Relaxed point defects in Sr2SnO4 (Pbam)

Each is one defect in a periodic cell, named by the atoms that it adds and removes. Nearby atoms may have rearranged, and its site needn't be the most stable one. Unless it was free, the lattice is the bulk crystal's, which may come from another functional.

One O vacancy (O47Sn12Sr24, charge +2), loosely relaxed in r2SCAN:
83
Lattice="6.0883 -10.1003 0 6.0883 10.1003 0 6.0883 0 10.1146" pbc="T T T"
Sr 6.489 -6.732 0
Sr 2.7 -1.937 -0.001
O 4.349 4.525 -0.001
O 11.459 1.83 1.641
O 6.927 8.334 1.637
O 8.329 -6.934 1.652
Sn 9.139 -5.047 1.687
O 3.845 -3.197 1.698
O 9.949 -3.174 1.677
O 6.865 -1.864 1.668
Sn 6.091 0.006 1.665
O 5.334 1.888 1.689
O 8.365 3.178 1.682
Sn 9.14 5.042 1.697
Sn 12.015 -0.065 1.897
O 4.778 -0.489 3.334
O 7.397 0.497 3.348
Sr 6.52 -6.88 3.381
O 10.424 -5.566 3.355
O 7.836 -4.555 3.352
Sr 11.751 -3.274 3.381
Sr 5.66 -3.249 3.367
Sr 8.661 -1.874 3.374
O 10.781 -0.525 3.445
O 13.419 0.493 3.399
Sr 3.464 1.817 3.366
Sr 9.535 1.852 3.388
Sr 6.51 3.243 3.37
O 10.437 4.529 3.369
O 7.837 5.557 3.368
Sr 8.723 8.284 3.394
O 8.341 -6.918 5.049
O 12.931 -1.864 5.044
Sn 6.085 0.003 4.963
O 5.292 1.856 5.05
Sn 9.136 -5.057 5.054
O 9.93 -3.201 5.051
O 6.845 -1.864 5.067
O 11.377 1.855 5.06
O 8.34 3.181 5.063
Sn 9.137 5.041 5.06
O 9.929 6.899 5.061
Sn 12.177 0.006 5.154
Sr 9.536 -8.252 6.722
O 10.437 -5.573 6.743
O 7.833 -4.546 6.745
Sr 11.748 -3.25 6.746
Sr 14.748 -1.872 6.738
Sr 8.722 -1.821 6.718
O 4.687 -0.526 6.665
O 7.334 0.493 6.714
Sr 9.555 1.821 6.748
Sr 6.52 3.222 6.732
Sr 12.597 3.237 6.741
Sr 11.751 6.832 6.731
O 10.863 -0.49 6.777
O 13.488 0.498 6.765
O 10.427 4.536 6.757
O 7.837 5.546 6.761
Sn 5.922 -0.069 8.209
Sn 9.14 -5.058 8.415
O 9.934 -3.198 8.415
O 12.952 -1.864 8.444
Sn 12.181 0.007 8.443
O 11.422 1.888 8.424
O 14.453 3.178 8.428
Sn 9.14 5.051 8.426
O 9.948 6.925 8.434
O 11.46 -8.271 8.471
O 6.929 -1.766 8.476
O 8.328 3.166 8.461
O 10.431 -5.544 10.113
O 13.941 -4.526 10.114
Sr 11.779 -3.228 10.113
Sr 14.796 -1.819 10.111
O 17.092 -0.476 10.113
O 10.827 -0.449 10.111
O 13.485 0.498 10.113
Sr 15.654 1.83 10.113
Sr 9.698 1.953 10.113
Sr 12.661 3.267 10.113
O 13.934 5.584 10.113
Sr 11.76 6.873 10.112

One O vacancy (O47Sn12Sr24, charge +1, atomic moments summing to 0.5 μB), relaxed in r2SCAN:
83
Lattice="6.0883 -10.1003 0 6.0883 10.1003 0 6.0883 0 10.1146" pbc="T T T"
O 8.332 -6.928 1.663
Sn 9.134 -5.052 1.687
O 3.837 -3.188 1.691
O 9.932 -3.184 1.68
O 6.868 -1.866 1.675
Sn 6.091 0.004 1.673
O 5.32 1.88 1.684
O 11.419 1.865 1.668
O 8.358 3.181 1.683
Sn 9.136 5.048 1.693
O 6.899 8.262 1.669
Sn 12.098 -0.032 1.812
Sr 6.518 -6.869 3.381
O 10.427 -5.561 3.363
O 7.835 -4.551 3.361
Sr 11.751 -3.253 3.376
Sr 5.661 -3.247 3.366
Sr 8.687 -1.842 3.366
O 4.784 -0.497 3.352
O 10.838 -0.513 3.392
O 7.392 0.5 3.353
O 13.455 0.499 3.417
Sr 3.467 1.817 3.366
Sr 9.55 1.83 3.38
Sr 6.512 3.24 3.368
O 10.434 4.537 3.371
O 7.834 5.555 3.37
Sr 8.713 8.283 3.386
Sn 6.091 0.002 4.999
O 5.294 1.86 5.048
O 8.345 -6.919 5.054
Sn 9.133 -5.055 5.056
O 9.923 -3.192 5.052
O 6.858 -1.87 5.055
O 12.946 -1.87 5.057
Sn 12.179 0.001 5.112
O 11.382 1.86 5.063
O 8.344 3.181 5.057
Sn 9.133 5.046 5.057
O 9.923 6.908 5.059
Sr 9.549 -8.271 6.732
O 10.434 -5.563 6.741
O 7.833 -4.545 6.743
Sr 11.749 -3.247 6.745
Sr 8.713 -1.818 6.725
Sr 14.775 -1.842 6.745
O 4.75 -0.513 6.719
O 7.366 0.499 6.694
Sr 9.556 1.818 6.746
Sr 6.518 3.231 6.731
Sr 12.601 3.239 6.744
O 10.427 4.539 6.749
Sr 11.751 6.847 6.735
O 10.872 -0.497 6.76
O 13.48 0.5 6.759
O 7.835 5.549 6.751
Sn 6.009 -0.032 8.299
O 11.419 -8.235 8.444
Sn 9.136 -5.052 8.42
O 9.926 -3.189 8.421
O 12.956 -1.866 8.437
O 6.899 -1.838 8.442
Sn 12.179 0.004 8.439
O 11.408 1.88 8.427
O 8.332 3.172 8.448
O 14.446 3.181 8.428
Sn 9.134 5.048 8.425
O 9.932 6.916 8.432
Sr 12.578 -6.772 10.113
O 10.428 -5.546 10.113
O 13.929 -4.535 10.114
Sr 11.763 -3.231 10.113
Sr 8.743 -1.896 10.113
Sr 14.798 -1.817 10.113
O 10.849 -0.478 10.113
O 17.028 -0.493 10.112
O 13.479 0.501 10.113
Sr 15.654 1.814 10.113
Sr 9.65 1.906 10.113
Sr 12.641 3.254 10.113
O 10.43 4.525 10.113
O 13.927 5.568 10.113
Sr 11.752 6.867 10.113

One Sr vacancy (O48Sn12Sr23, charge -2), loosely relaxed in r2SCAN:
83
Lattice="6.0883 -10.1003 0 6.0883 10.1003 0 6.0883 0 10.1146" pbc="T T T"
O 7.962 -4.404 0
O 1.33 0.355 -0.001
Sr 3.277 1.901 -0.001
Sr 6.517 3.165 -0.001
Sr 5.662 6.868 0
Sn 9.145 -5.023 1.665
O 3.842 -3.182 1.685
O 9.946 -3.157 1.704
O 6.852 -1.877 1.669
Sn 6.074 -0.001 1.665
Sn 12.189 -0.034 1.669
O 5.282 1.859 1.696
O 8.322 3.194 1.717
Sn 9.111 5.06 1.684
O 6.884 8.198 1.703
O 8.464 -6.887 1.753
O 11.328 1.753 1.777
Sr 6.509 -6.861 3.144
O 10.467 -5.503 3.407
O 7.838 -4.499 3.36
Sr 5.652 -3.228 3.365
Sr 11.745 -3.218 3.387
Sr 8.7 -1.829 3.362
O 10.884 -0.561 3.414
O 4.784 -0.508 3.371
O 7.381 0.488 3.378
O 13.501 0.474 3.367
Sr 3.477 1.819 3.383
Sr 9.53 1.807 3.388
Sr 6.499 3.241 3.416
O 10.419 4.556 3.369
O 7.823 5.566 3.378
Sr 8.702 8.281 3.369
O 8.314 -6.898 5.018
Sn 9.128 -5.045 5.043
O 6.885 -1.872 5.041
Sn 12.173 -0.003 5.048
O 11.401 1.871 5.019
O 9.906 6.93 5.042
O 9.907 -3.17 5.071
O 12.974 -1.87 5.07
Sn 6.088 -0.004 5.065
O 5.313 1.869 5.09
O 8.313 3.202 5.095
Sn 9.128 5.056 5.066
Sr 9.53 -8.293 6.726
O 10.418 -5.542 6.741
O 7.824 -4.535 6.732
Sr 11.744 -3.226 6.745
Sr 8.702 -1.817 6.741
O 4.797 -0.562 6.698
O 10.87 -0.51 6.741
O 7.413 0.475 6.745
O 13.472 0.488 6.732
Sr 9.567 1.816 6.727
Sr 12.586 3.24 6.694
O 10.464 4.596 6.704
Sr 11.745 6.879 6.723
Sr 14.786 -1.83 6.751
O 7.839 5.599 6.751
Sr 6.508 3.239 6.967
O 11.328 -8.344 8.334
Sn 9.108 -5.042 8.43
O 9.93 -3.185 8.424
O 6.881 -1.9 8.408
O 12.941 -1.877 8.444
Sn 6.1 -0.029 8.443
Sn 12.162 -0.002 8.443
O 11.369 1.859 8.416
O 8.466 3.215 8.357
O 14.408 3.193 8.393
Sn 9.144 5.081 8.448
O 9.948 6.945 8.409
O 10.336 -5.535 10.113
Sr 11.798 -3.409 10.113
Sr 8.73 -1.837 10.112
Sr 14.793 -1.79 10.113
O 10.863 -0.49 10.112
O 16.983 -0.545 10.113
O 13.481 0.516 10.112
Sr 15.878 2.023 10.111
O 10.486 4.581 10.112
O 13.88 5.564 10.113

One Sr vacancy (O48Sn12Sr23, charge -1, atomic moments summing to 0.9 μB), loosely relaxed in r2SCAN:
83
Lattice="6.0883 -10.1003 0 6.0883 10.1003 0 6.0883 0 10.1146" pbc="T T T"
O 4.776 -0.493 -0.001
O 7.395 0.52 -0.001
Sr 9.753 1.993 -0.001
Sn 9.163 -5.022 1.676
O 3.847 -3.196 1.687
O 9.939 -3.151 1.689
O 6.857 -1.872 1.668
Sn 6.074 0.003 1.667
Sn 12.198 -0.041 1.667
O 5.277 1.859 1.699
O 8.32 3.196 1.716
Sn 9.107 5.055 1.712
O 6.888 8.191 1.698
O 8.458 -6.883 1.752
O 11.323 1.75 1.778
Sr 6.503 -6.86 3.165
O 7.842 -4.502 3.349
O 10.46 -5.508 3.393
Sr 5.657 -3.221 3.374
Sr 11.747 -3.221 3.384
Sr 8.694 -1.824 3.361
O 4.789 -0.51 3.375
O 10.885 -0.548 3.395
O 7.383 0.489 3.38
O 13.499 0.474 3.355
Sr 3.479 1.806 3.387
Sr 9.52 1.82 3.392
Sr 6.496 3.234 3.42
O 10.415 4.556 3.382
O 7.82 5.568 3.387
Sr 8.71 8.282 3.37
O 8.312 -6.895 5.009
Sn 9.124 -5.043 5.038
Sn 12.18 0.004 5.046
O 11.395 1.868 5.018
O 9.909 -3.172 5.06
O 6.883 -1.865 5.051
O 12.971 -1.865 5.06
Sn 6.09 0.004 5.064
O 5.308 1.87 5.094
O 8.313 3.204 5.102
Sn 9.122 5.056 5.075
O 9.908 6.927 5.051
Sr 9.517 -8.282 6.715
O 10.416 -5.546 6.73
O 7.819 -4.533 6.723
Sr 11.744 -3.222 6.737
Sr 8.711 -1.821 6.743
Sr 14.782 -1.822 6.749
O 4.798 -0.549 6.717
O 10.878 -0.509 6.736
O 13.47 0.489 6.733
Sr 9.568 1.808 6.728
Sr 12.583 3.234 6.692
O 10.46 4.592 6.718
Sr 11.748 6.879 6.727
O 7.411 0.473 6.755
O 7.843 5.601 6.763
Sr 6.506 3.242 6.946
O 11.323 -8.35 8.332
Sn 9.106 -5.044 8.399
O 9.935 -3.196 8.425
O 6.888 -1.909 8.413
O 12.945 -1.871 8.444
Sn 6.11 -0.04 8.445
Sn 12.161 0.004 8.446
O 11.365 1.86 8.413
O 8.459 3.218 8.359
O 14.409 3.196 8.395
Sn 9.163 5.078 8.435
O 9.939 6.95 8.422
O 10.332 -5.535 10.112
O 14.049 -4.426 10.113
Sr 11.793 -3.381 10.113
Sr 8.74 -1.843 10.112
Sr 14.794 -1.761 10.113
O 16.989 -0.539 10.113
O 7.416 0.358 10.113
Sr 9.379 1.894 10.112
Sr 12.598 3.152 10.113
O 10.483 4.582 10.113
O 13.909 5.556 10.113
Sr 11.756 6.861 10.113

One Sn vacancy (O48Sn11Sr24, charge -4), relaxed in r2SCAN:
83
Lattice="6.0883 -10.1003 0 6.0883 10.1003 0 6.0883 0 10.1146" pbc="T T T"
Sr 6.506 -6.994 0.008
O 7.82 -4.57 0.012
Sr 5.626 -3.245 0.005
Sr 2.521 -1.739 0.003
Sr 9.656 1.737 0.003
Sr 6.55 3.241 0.004
O 4.357 4.568 0.012
Sr 5.671 6.991 0.007
O 4.791 -0.499 0.054
O 7.387 0.496 0.054
O 8.37 -6.931 1.684
Sn 9.132 -5.05 1.685
O 3.841 -3.197 1.685
O 9.896 -3.171 1.684
O 6.851 -1.888 1.684
Sn 6.089 -0.001 1.684
O 5.326 1.886 1.685
O 11.277 2.13 1.683
O 8.335 3.195 1.684
Sn 9.133 5.048 1.685
O 6.99 7.967 1.684
O 4.791 -0.498 3.315
O 7.387 0.496 3.315
Sr 6.506 -6.995 3.361
O 10.445 -5.533 3.356
O 7.82 -4.57 3.357
Sr 5.626 -3.245 3.364
Sr 11.759 -3.108 3.361
Sr 8.689 -1.84 3.384
Sr 9.657 1.738 3.364
Sr 3.488 1.838 3.385
Sr 6.551 3.243 3.364
O 10.447 4.594 3.41
O 7.819 5.505 3.41
Sr 8.609 8.362 3.366
O 10.57 -0.527 4.009
O 13.784 0.526 4.009
O 6.866 -1.9 5.012
Sn 6.089 -0.001 4.977
O 5.312 1.898 5.012
O 8.374 -6.892 5.088
Sn 9.133 -5.052 5.058
O 9.892 -3.211 5.088
O 8.378 3.162 5.059
Sn 9.132 5.049 5.053
O 9.887 6.935 5.059
O 12.948 -1.918 5.163
Sn 12.178 -0.001 5.159
O 11.405 1.915 5.163
O 4.797 -0.497 6.55
O 7.382 0.495 6.55
Sr 9.539 -8.343 6.719
O 10.451 -5.533 6.746
O 7.815 -4.57 6.747
Sr 8.727 -1.76 6.718
Sr 6.523 3.234 6.715
O 10.451 4.568 6.738
O 7.815 5.531 6.738
Sr 11.743 6.865 6.714
Sr 11.744 -3.236 6.768
Sr 14.815 -1.76 6.765
Sr 9.54 1.758 6.764
Sr 12.61 3.232 6.769
O 10.886 -0.498 6.933
O 13.469 0.495 6.933
O 11.406 -8.184 8.32
O 6.86 -1.918 8.32
Sn 6.089 -0.001 8.323
Sn 9.134 -5.052 8.432
O 9.887 -3.165 8.424
O 8.374 3.208 8.396
O 14.466 3.163 8.424
Sn 9.132 5.048 8.425
O 9.892 6.889 8.396
O 12.953 -1.9 8.471
Sn 12.177 -0.001 8.507
O 11.399 1.897 8.471
O 16.659 -0.527 9.473
O 7.696 0.525 9.473
O 10.448 -5.507 10.074
Sr 14.777 -1.84 10.099
Sr 9.578 1.838 10.099
O 13.906 5.504 10.074

One interstitial O atom (O49Sn12Sr24, charge -2), loosely relaxed in r2SCAN:
85
Lattice="6.0883 -10.1003 0 6.0883 10.1003 0 6.0883 0 10.1146" pbc="T T T"
O 4.353 -5.527 0.01
Sr 5.645 -3.211 0
O 7.418 0.504 0.038
Sr 3.474 1.764 0.03
Sr 6.531 3.241 0.021
O 4.343 4.566 0.013
O 7.813 5.556 0.01
O 8.291 -6.908 1.685
Sn 9.128 -5.057 1.686
O 3.803 -3.169 1.686
O 9.91 -3.186 1.686
O 6.858 -1.885 1.685
Sn 6.085 -0.009 1.686
O 2.73 0.112 1.685
Sn 12.882 0.269 1.689
O 11.53 1.754 1.685
O 5.347 1.876 1.686
O 8.395 3.172 1.686
Sn 9.126 5.057 1.687
O 6.727 8.365 1.685
O 7.419 0.504 3.334
Sr 3.473 1.765 3.342
Sr 6.501 -6.859 3.432
O 10.432 -5.534 3.358
O 7.817 -4.554 3.378
Sr 5.646 -3.21 3.371
Sr 11.73 -3.116 3.391
Sr 8.676 -1.85 3.382
O 4.888 -0.554 3.408
Sr 9.616 1.745 3.382
Sr 6.531 3.242 3.351
O 10.443 4.573 3.363
O 7.811 5.557 3.363
Sr 8.729 8.372 3.376
O 13.369 0.625 3.706
O 10.599 -0.523 3.866
Sn 6.128 0.008 5.006
O 5.321 1.887 5.01
O 8.364 3.177 5.033
O 8.331 -6.9 5.066
Sn 9.134 -5.06 5.061
O 9.92 -3.217 5.083
O 6.899 -1.889 5.063
O 12.961 -1.849 5.118
Sn 9.131 5.049 5.052
O 9.918 6.911 5.058
Sn 12.065 0.008 5.187
O 11.338 1.943 5.165
O 4.77 -0.487 6.578
Sr 9.539 -8.278 6.696
O 10.438 -5.55 6.743
Sr 8.722 -1.794 6.73
O 7.374 0.518 6.659
Sr 6.51 3.229 6.696
O 10.439 4.551 6.742
O 7.82 5.537 6.725
Sr 11.762 6.865 6.726
O 7.82 -4.563 6.762
Sr 11.762 -3.237 6.76
Sr 14.811 -1.795 6.758
O 13.462 0.517 6.827
Sr 9.54 1.822 6.79
Sr 12.599 3.228 6.79
O 10.858 -0.488 6.906
O 11.339 -8.158 8.321
Sn 5.977 0.007 8.297
Sn 9.132 -5.052 8.434
O 9.917 -3.19 8.429
O 12.986 -1.888 8.424
O 6.872 -1.849 8.37
O 8.331 3.2 8.421
Sn 9.134 5.04 8.424
O 9.921 6.883 8.404
Sn 12.215 0.01 8.479
O 11.408 1.888 8.476
O 14.453 3.177 8.453
O 16.685 -0.523 9.616
O 7.278 0.624 9.783
Sr 12.588 -6.856 10.054
O 13.907 -4.553 10.107
Sr 14.765 -1.849 10.104
Sr 8.729 -1.728 10.11
O 10.977 -0.554 10.078
Sr 15.702 1.743 10.105
Sr 11.73 6.984 10.096

One interstitial O atom (O49Sn12Sr24, charge -1, atomic moments summing to 0.9 μB), loosely relaxed in r2SCAN:
85
Lattice="6.0883 -10.1003 0 6.0883 10.1003 0 6.0883 0 10.1146" pbc="T T T"
O 4.356 -5.546 0.002
Sr 5.661 -3.206 0.007
Sr 2.613 -1.763 0.015
O 7.421 0.509 0.014
Sr 3.458 1.815 0.033
Sr 9.6 1.813 0.004
Sr 6.522 3.229 0.005
O 4.353 4.576 0
O 7.826 5.54 0.006
O 8.318 -6.866 1.686
Sn 9.127 -5.031 1.686
O 3.824 -3.172 1.686
O 9.914 -3.173 1.686
O 6.901 -1.861 1.686
Sn 6.097 -0.002 1.686
Sn 12.363 0.04 1.685
O 2.381 0.206 1.688
O 5.335 1.871 1.686
O 11.491 1.854 1.686
O 8.374 3.182 1.686
Sn 9.134 5.061 1.684
O 6.808 8.195 1.686
Sr 3.459 1.815 3.34
Sr 6.525 -6.868 3.409
O 10.442 -5.525 3.372
O 7.832 -4.525 3.386
Sr 5.662 -3.207 3.365
Sr 11.753 -3.211 3.382
Sr 8.731 -1.798 3.374
O 4.847 -0.527 3.391
O 10.9 -0.48 3.405
O 7.421 0.509 3.357
Sr 9.6 1.813 3.367
Sr 6.522 3.229 3.366
O 10.442 4.554 3.369
O 7.827 5.539 3.366
Sr 8.701 8.338 3.357
O 13.45 0.592 3.659
Sn 6.105 0.003 5.03
O 5.301 1.869 5.035
O 9.918 6.918 5.043
O 8.341 -6.887 5.069
Sn 9.135 -5.035 5.058
O 9.92 -3.17 5.073
O 6.894 -1.871 5.053
O 12.94 -1.875 5.087
Sn 12.125 -0.003 5.127
O 11.339 1.886 5.119
O 8.354 3.183 5.052
Sn 9.132 5.053 5.051
Sr 9.533 -8.28 6.705
O 10.44 -5.534 6.744
Sr 14.779 -1.826 6.726
O 4.763 -0.507 6.701
O 7.373 0.503 6.679
Sr 6.505 3.226 6.725
O 10.441 4.566 6.743
O 7.829 5.557 6.731
Sr 11.749 6.868 6.724
O 7.83 -4.544 6.756
Sr 11.748 -3.232 6.762
Sr 8.691 -1.826 6.76
O 10.851 -0.506 6.785
O 13.46 0.502 6.807
Sr 9.534 1.822 6.781
Sr 12.593 3.227 6.762
O 11.339 -8.214 8.367
Sn 9.132 -5.046 8.437
O 9.918 -3.181 8.444
O 6.852 -1.875 8.399
O 12.981 -1.871 8.433
Sn 6.037 -0.003 8.358
O 8.341 3.213 8.418
O 14.442 3.183 8.433
Sn 9.135 5.065 8.427
O 9.919 6.93 8.413
Sn 12.192 0.003 8.457
O 11.388 1.868 8.451
O 7.36 0.591 9.827
Sr 12.614 -6.869 10.078
O 13.92 -4.526 10.1
Sr 14.819 -1.798 10.112
O 10.934 -0.527 10.096
O 16.988 -0.479 10.08
Sr 11.753 6.89 10.103

One interstitial Sn atom (O48Sn13Sr24, charge +4), loosely relaxed in r2SCAN:
85
Lattice="6.0883 -10.1003 0 6.0883 10.1003 0 6.0883 0 10.1146" pbc="T T T"
O 4.366 -5.526 0.016
Sr 5.602 -3.208 0.023
O 4.794 -0.46 0.009
O 7.409 0.495 0.008
Sr 6.603 3.241 0.022
O 7.845 5.56 0.015
O 7.885 -4.527 0.134
O 4.34 4.585 0.131
Sn 7.281 -9.303 1.686
O 8.078 -7.392 1.686
Sn 9.191 -4.936 1.686
O 3.77 -3.138 1.686
O 10.169 -2.774 1.686
O 6.839 -1.87 1.686
Sn 10.99 -0.787 1.685
Sn 6.099 0.019 1.686
O 11.446 1.359 1.686
O 5.365 1.907 1.686
O 8.439 3.17 1.686
Sn 9.15 5.065 1.686
O 6.817 8.724 1.685
O 10.428 -5.516 3.24
O 7.885 -4.527 3.237
Sr 5.602 -3.208 3.349
Sr 6.603 3.241 3.349
O 4.794 -0.461 3.362
O 7.409 0.495 3.363
Sr 9.544 1.826 3.426
Sr 3.662 1.942 3.447
O 10.454 4.574 3.355
O 7.845 5.56 3.356
Sr 8.752 8.305 3.425
Sr 6.496 -6.724 3.483
Sr 11.819 -3.329 3.497
Sr 8.527 -1.898 3.461
O 10.627 -0.578 3.61
O 13.742 0.569 3.616
O 8.366 -6.851 5.038
O 9.936 -3.207 5.042
O 12.948 -1.829 5.045
Sn 6.1 0.021 5.018
O 11.441 1.859 5.03
Sn 9.149 5.067 5.049
Sn 9.154 -5.03 5.142
O 6.815 -1.876 5.086
O 5.384 1.916 5.082
O 8.388 3.203 5.062
O 9.909 6.932 5.062
Sn 12.2 0.018 5.214
Sr 9.577 -8.277 6.734
Sr 8.726 -1.784 6.733
O 4.795 -0.465 6.694
O 7.416 0.509 6.688
Sr 6.549 3.257 6.718
O 10.46 4.554 6.733
O 7.842 5.58 6.735
Sr 11.752 6.874 6.713
O 10.46 -5.546 6.753
O 7.842 -4.52 6.752
Sr 11.752 -3.227 6.773
Sr 14.814 -1.783 6.752
O 10.882 -0.465 6.792
O 13.504 0.509 6.798
Sr 9.577 1.824 6.752
Sr 12.636 3.256 6.768
Sn 6.112 0.018 8.271
Sn 9.155 5.07 8.344
Sn 9.149 -5.034 8.436
O 9.909 -3.168 8.424
O 12.903 -1.876 8.399
O 6.86 -1.829 8.44
O 11.472 1.916 8.404
O 8.366 3.249 8.447
O 14.476 3.203 8.424
O 9.936 6.893 8.444
O 11.442 -8.241 8.455
Sn 12.188 0.021 8.467
O 16.715 -0.578 9.875
O 7.655 0.57 9.87
Sr 12.584 -6.724 10.003
Sr 14.615 -1.898 10.024
Sr 9.75 1.943 10.039
Sr 11.82 6.772 9.988
Sr 8.752 -1.795 10.06
Sr 15.632 1.826 10.06

One interstitial Sn atom (O48Sn13Sr24, charge +2), loosely relaxed in r2SCAN:
85
Lattice="6.0883 -10.1003 0 6.0883 10.1003 0 6.0883 0 10.1146" pbc="T T T"
O 4.374 -5.553 0.014
Sr 5.623 -3.232 0.018
O 7.418 0.503 0.027
Sr 6.587 3.235 0.021
O 7.845 5.539 0.014
O 7.883 -4.49 0.082
O 4.349 4.611 0.102
O 8.236 -6.984 1.686
Sn 9.099 -5.111 1.686
O 3.78 -3.148 1.686
O 10.194 -2.649 1.687
O 6.831 -1.875 1.686
Sn 11.093 -0.709 1.686
Sn 6.088 0.014 1.685
Sn 1.54 0.577 1.685
O 11.722 1.332 1.684
O 5.366 1.909 1.686
O 8.441 3.164 1.686
Sn 9.15 5.063 1.686
O 6.811 8.546 1.684
O 10.437 -5.491 3.271
O 7.882 -4.491 3.29
O 7.417 0.503 3.343
Sr 5.622 -3.232 3.354
Sr 8.554 -1.891 3.441
O 4.813 -0.474 3.38
Sr 9.56 1.836 3.434
Sr 3.626 1.928 3.439
Sr 6.585 3.234 3.351
O 10.462 4.547 3.358
O 7.845 5.539 3.356
Sr 8.747 8.319 3.442
Sr 6.5 -6.868 3.458
Sr 11.806 -3.322 3.477
O 10.633 -0.51 3.61
O 13.635 0.613 3.861
O 8.339 -6.832 5.043
Sn 6.101 0.016 5.004
Sn 9.131 -5.008 5.103
O 9.932 -3.183 5.054
O 6.826 -1.888 5.069
O 12.924 -1.858 5.071
O 5.365 1.916 5.058
O 11.361 1.883 5.111
O 8.372 3.194 5.065
Sn 9.141 5.058 5.062
O 9.911 6.92 5.051
Sn 12.197 0.034 5.227
O 7.402 0.497 6.614
Sr 9.539 -8.286 6.694
O 10.442 -5.529 6.737
Sr 8.705 -1.796 6.735
Sr 14.793 -1.795 6.749
O 4.783 -0.476 6.672
Sr 6.512 3.266 6.715
O 10.441 4.573 6.748
O 7.83 5.583 6.729
Sr 11.743 6.888 6.715
O 7.83 -4.518 6.756
Sr 11.744 -3.213 6.77
O 10.87 -0.476 6.815
Sr 9.539 1.813 6.793
Sr 12.6 3.266 6.77
O 13.491 0.497 6.869
Sn 6.11 0.035 8.258
O 11.361 -8.217 8.375
Sn 9.142 -5.042 8.424
O 9.912 -3.181 8.434
O 6.837 -1.857 8.414
O 12.914 -1.888 8.417
O 11.455 1.916 8.427
O 14.462 3.195 8.421
O 8.34 3.269 8.443
Sn 9.13 5.093 8.382
O 9.932 6.917 8.432
Sn 12.19 0.016 8.479
O 7.549 0.613 9.624
O 16.722 -0.514 9.876
Sr 12.589 -6.865 10.028
Sr 14.643 -1.89 10.045
Sr 8.75 -1.783 10.043
Sr 9.716 1.932 10.048
Sr 11.806 6.783 10.009
O 10.903 -0.474 10.105
Sr 15.651 1.835 10.054

One interstitial Sn atom (O48Sn13Sr24, charge +3, atomic moments summing to 0.7 μB), loosely relaxed in r2SCAN:
85
Lattice="6.0883 -10.1003 0 6.0883 10.1003 0 6.0883 0 10.1146" pbc="T T T"
O 4.363 -5.516 0.015
Sr 5.617 -3.199 0.021
O 4.788 -0.463 0.015
Sr 6.59 3.249 0.018
O 7.838 5.572 0.014
O 7.879 -4.545 0.124
O 4.343 4.573 0.106
Sn 7.234 -9.344 1.686
O 8.078 -7.45 1.686
Sn 9.226 -4.882 1.686
O 3.772 -3.139 1.686
O 10.111 -2.939 1.686
O 6.845 -1.87 1.686
Sn 10.798 -0.66 1.685
Sn 6.105 0.017 1.685
O 11.456 1.467 1.686
O 5.369 1.906 1.686
O 8.429 3.175 1.686
Sn 9.143 5.066 1.686
O 6.66 8.763 1.686
O 7.879 -4.545 3.247
O 10.431 -5.528 3.265
Sr 5.617 -3.2 3.35
O 4.788 -0.464 3.356
O 7.397 0.5 3.375
Sr 9.54 1.821 3.432
Sr 3.657 1.94 3.445
Sr 6.59 3.25 3.353
O 10.451 4.584 3.356
O 7.838 5.572 3.358
Sr 8.746 8.289 3.43
Sr 6.499 -6.738 3.474
Sr 11.815 -3.257 3.486
Sr 8.55 -1.88 3.459
O 13.746 0.538 3.617
O 10.717 -0.594 3.745
O 8.367 -6.863 5.042
O 9.947 -3.216 5.042
Sn 6.1 0.021 5.02
O 11.451 1.87 5.043
Sn 9.161 -5.04 5.115
O 6.825 -1.877 5.075
O 12.993 -1.843 5.085
O 5.38 1.92 5.079
O 8.384 3.207 5.057
Sn 9.146 5.07 5.058
O 9.918 6.932 5.063
Sn 12.191 0.002 5.211
Sr 9.585 -8.271 6.735
O 7.847 -4.53 6.74
Sr 8.741 -1.785 6.712
O 4.798 -0.463 6.662
O 7.421 0.509 6.684
Sr 9.585 1.829 6.749
Sr 6.551 3.247 6.724
O 10.462 4.553 6.732
O 7.847 5.569 6.745
Sr 11.767 6.873 6.715
O 10.462 -5.547 6.754
Sr 11.768 -3.227 6.77
Sr 14.829 -1.786 6.773
O 10.886 -0.463 6.824
O 13.509 0.508 6.801
Sr 12.639 3.247 6.762
Sn 6.105 0.002 8.275
O 11.451 -8.23 8.442
Sn 9.146 -5.03 8.427
O 9.918 -3.168 8.422
O 12.914 -1.876 8.411
O 6.905 -1.843 8.401
O 11.468 1.92 8.406
O 8.368 3.237 8.443
O 14.472 3.208 8.428
Sn 9.161 5.061 8.37
O 9.947 6.885 8.444
Sn 12.187 0.022 8.466
O 16.806 -0.594 9.74
O 7.658 0.538 9.869
Sr 12.587 -6.738 10.012
Sr 14.638 -1.88 10.027
Sr 9.746 1.941 10.041
Sr 11.815 6.844 10
Sr 8.746 -1.812 10.056
O 13.486 0.5 10.11
Sr 15.628 1.822 10.054
